Relaxed surfaces of LiNb7O12 (P21/c)

Miller indices refer to the conventional cell with roughly a = 10.9 Å, b = 9.6 Å, c = 10.4 Å, beta = 104.8°. A slab's termination, or an adsorbate's site, needn't be the most stable one. Unless it was free, the lattice is the bulk crystal's, which may come from another functional.

A (100) slab (4 Li, 28 Nb and 48 O atoms), relaxed in r2SCAN with the first 36 atoms held:
80
Lattice="9.5393 0 0 0 10.2169 0 0 0 23.8744" pbc="T T F"
Nb 8.351 4.453 10.268
Nb 5.958 9.562 10.268
O 7.142 0.985 10.392
O 4.754 2.557 10.429
Li 4.07 4.338 10.367
O 7.167 6.093 10.392
O 0.015 7.666 10.429
Li 0.7 9.446 10.367
Nb 3.601 0.855 10.454
O 9.519 2.63 10.493
O 2.234 4.149 10.523
Nb 1.168 5.963 10.454
O 4.79 7.739 10.493
O 2.536 9.258 10.523
O 7.306 3.476 11.919
O 0.02 4.995 11.949
O 7.003 8.584 11.919
O 4.75 10.104 11.949
Nb 8.371 1.662 11.988
O 4.785 5.068 12.013
Nb 5.938 6.771 11.988
O 9.524 10.176 12.013
O 2.372 1.532 12.051
Li 5.47 3.287 12.075
O 2.397 6.64 12.051
Li 8.839 8.396 12.075
Nb 1.189 3.172 12.174
Nb 3.581 8.28 12.174
Nb 1.167 0.703 13.446
O 7.172 0.872 13.4
Nb 3.603 5.812 13.446
O 7.137 5.98 13.4
O 2.355 4.115 13.538
Nb 8.383 4.192 13.537
O 2.414 9.223 13.538
Nb 5.926 9.301 13.537
O 6.746 0.804 7.252
O 9.458 3.058 7.262
O 7.563 5.913 7.252
O 4.851 8.167 7.262
O 4.576 2.31 7.436
O 0.194 7.418 7.436
O 2.198 4.463 7.494
O 2.572 9.572 7.494
Nb 7.958 4.13 7.568
Nb 6.351 9.238 7.568
Nb 3.124 1.161 7.706
Nb 1.646 6.269 7.706
Nb 5.802 1.68 8.932
Nb 1.06 3.603 8.894
Nb 8.507 6.788 8.932
Nb 3.71 8.711 8.894
O 6.968 3.471 9.04
O 7.341 8.579 9.04
O 2.155 1.769 9.225
O 2.615 6.877 9.225
Nb 8.461 1.71 14.833
Nb 5.848 6.818 14.833
O 7.075 3.298 14.916
O 7.234 8.407 14.916
O 4.84 0.066 14.966
O 4.737 4.978 14.979
O 9.469 5.175 14.966
O 0.033 10.087 14.979
O 2.433 1.711 15.055
Nb 1.083 3.3 15.074
O 2.336 6.819 15.055
Nb 3.686 8.408 15.074
Nb 5.763 3.908 16.146
Nb 8.546 9.017 16.146
Nb 3.739 0.991 16.153
Nb 1.031 6.1 16.153
O 9.458 2.514 16.36
O 4.851 7.622 16.36
O 1.824 4.655 16.84
O 2.946 9.763 16.84
O 4.775 2.44 16.958
O 9.534 7.549 16.958
O 7.73 0.018 17.068
O 6.579 5.126 17.068
